Relaxed point defects in Sr2Ca4N3Cl3 (P-3m1)

Each is one defect in a periodic cell, named by the atoms that it adds and removes. Nearby atoms may have rearranged, and its site needn't be the most stable one. Unless it was free, the lattice is the bulk crystal's, which may come from another functional.

N in place of one Sr atom (Ca28Cl21N22Sr13, charge +3), loosely relaxed in r2SCAN:
84
Lattice="-7.4462 -6.4486 0 1.8616 -9.6729 0 -3.7231 0 20.2285" pbc="T T T"
N -3.726 -12.89 0.021
N -5.59 -9.667 0.024
N -1.863 -9.673 0.026
N -7.447 -6.451 0.023
N -3.719 -6.442 0.029
N -0.003 -6.448 0.019
N -1.867 -3.22 0.031
Ca -3.727 -8.596 1.138
Ca -5.59 -5.359 1.15
Ca -5.598 -11.825 1.151
Ca -1.866 -11.821 1.155
Ca 0.008 -8.601 1.151
Ca -1.858 -5.368 1.154
Ca -0.007 -2.15 1.156
Cl -1.788 -7.622 3.348
Cl -5.588 -13.973 3.378
Cl -3.851 -10.77 3.358
Cl -0.056 -10.744 3.396
Cl -5.54 -7.404 3.353
Cl -3.704 -4.343 3.401
Cl 0.026 -4.259 3.398
Ca -3.643 -12.879 5.203
Ca -2.076 -9.817 5.201
Ca -5.608 -9.411 5.197
Ca -3.491 -6.564 5.198
Ca -7.476 -6.533 5.196
Ca -0.067 -6.387 5.19
Ca -1.861 -3.223 5.354
N -1.886 -11.762 6.528
N -7.382 -8.606 6.529
N -3.729 -8.601 6.482
N -1.912 -5.419 6.523
N -6.795 -14.66 6.66
N -5.598 -13.972 6.726
N -5.601 -12.596 6.673
N -6.271 -4.988 6.673
Sr -7.448 -10.893 8.014
Sr -3.746 -10.846 8.033
Sr -1.763 -7.492 8.026
Sr -5.66 -7.444 8.03
Sr -3.842 -4.224 8.022
Sr -1.744 -1.004 8.012
Cl -1.874 -9.695 10
Cl -5.603 -9.644 9.997
Cl -3.696 -6.445 10
Cl -1.863 -3.223 9.961
Cl -7.448 -12.901 10.109
Cl -3.725 -12.895 10.113
Cl -7.446 -6.448 10.111
Sr -7.43 -15.041 12.368
Sr -5.583 -11.839 12.365
Sr -7.445 -8.587 12.379
Sr -3.721 -8.603 12.378
Sr -5.599 -5.36 12.367
Sr -1.845 -5.377 12.377
Sr -3.732 -2.156 12.379
N -7.442 -10.75 13.727
N -3.723 -10.745 13.725
N -9.306 -7.524 13.729
N -5.576 -7.525 13.719
N -1.867 -7.525 13.72
N -7.447 -4.297 13.746
N -3.721 -4.301 13.724
Ca -9.305 -9.676 14.949
Ca -5.585 -9.671 14.947
Ca -1.86 -9.67 14.946
Ca -7.444 -6.452 14.95
Ca -3.725 -6.445 14.949
Ca -7.454 -12.896 14.951
Ca -5.58 -3.225 14.95
Cl -9.309 -11.82 17.002
Cl -5.584 -11.822 16.993
Cl -7.446 -8.597 16.999
Cl -3.723 -8.597 16.996
Cl -9.306 -5.374 16.993
Cl -5.586 -5.371 16.997
Cl -3.72 -2.146 16.997
Ca -9.306 -13.974 18.974
Ca -7.445 -10.747 18.978
Ca -3.724 -10.746 18.976
Ca -9.306 -7.515 18.98
Ca -5.583 -7.519 18.978
Ca -7.448 -4.295 18.977
Ca -3.727 -4.295 18.979

N in place of one Ca atom (Ca27Cl21N22Sr14, charge +2, atomic moments summing to 0.7 μB), loosely relaxed in r2SCAN:
84
Lattice="-7.4462 -6.4486 0 1.8616 -9.6729 0 -3.7231 0 20.2285" pbc="T T T"
N 1.843 -9.667 0.016
N -1.586 -3.092 0.098
Ca -1.697 -11.95 1.112
Ca -1.901 -5.189 1.099
Ca -0.077 -8.592 1.199
Ca -5.782 -11.749 1.258
Ca -3.68 -8.849 1.308
Ca 0.062 -2.132 1.276
Ca -5.902 -5.528 1.488
Cl -3.714 -10.907 3.125
Cl -1.935 -7.474 3.098
Cl -5.696 -13.919 3.213
Cl -0.015 -10.734 3.182
Cl -5.532 -7.611 3.231
Cl -3.767 -4.328 3.189
Cl -0.044 -4.299 3.213
Ca -3.732 -12.912 5.33
Ca -5.599 -9.7 5.334
Ca -1.869 -9.686 5.31
Ca -7.478 -6.47 5.335
Ca -3.726 -6.457 5.325
Ca -0.032 -6.451 5.33
Ca -1.887 -3.229 5.317
N -5.605 -11.835 6.491
N -1.877 -11.83 6.491
N -7.461 -8.612 6.49
N -3.732 -8.618 6.478
N -0.021 -8.608 6.488
N -5.605 -5.388 6.478
N -1.878 -5.379 6.497
Sr -5.601 -13.98 7.902
Sr -7.463 -10.756 7.913
Sr -3.738 -10.763 7.904
Sr -5.594 -7.535 7.896
Sr -1.881 -7.536 7.904
Sr -3.742 -4.312 7.905
Sr -1.879 -1.087 7.906
Cl -7.456 -12.903 10.105
Cl -5.587 -9.672 10.105
Cl -1.865 -9.677 10.105
Cl -7.448 -6.455 10.103
Cl -3.727 -6.453 10.112
Cl -5.588 -3.231 10.108
Cl -1.868 -3.23 10.112
Sr -7.438 -15.046 12.319
Sr -5.581 -11.819 12.316
Sr -7.433 -8.592 12.329
Sr -3.715 -8.608 12.326
Sr -5.582 -5.368 12.324
Sr -1.843 -5.375 12.33
Sr -3.723 -2.146 12.327
N -3.722 -10.753 13.732
N -7.437 -10.742 13.74
N -9.294 -7.524 13.729
N -5.572 -7.515 13.732
N -1.856 -7.519 13.725
N -7.441 -4.287 13.721
N -3.712 -4.295 13.729
Ca -7.43 -12.899 14.936
Ca -9.302 -9.672 14.9
Ca -5.574 -9.68 14.913
Ca -1.836 -9.657 14.901
Ca -7.435 -6.408 14.926
Ca -3.727 -6.426 14.92
Ca -5.592 -3.227 14.935
Cl -5.571 -11.773 16.99
Cl -3.688 -8.613 16.992
Cl -7.451 -8.487 17.049
Cl -9.343 -5.398 16.986
Cl -5.535 -5.384 17.001
Cl -3.69 -2.135 16.999
Cl -9.24 -11.839 17.067
Ca -7.37 -10.602 18.838
Ca -5.433 -7.507 18.85
Ca -9.291 -14.094 18.933
Ca -3.708 -10.795 18.935
Ca -3.714 -4.269 18.894
Ca -9.4 -7.452 18.953
N -7.119 -13.439 20.201
N -9.185 -9.697 20.219
N -5.615 -9.65 20.169
N -3.719 -6.432 20.16
N -7.792 -5.833 20.173
N -7.894 -4.519 20.222
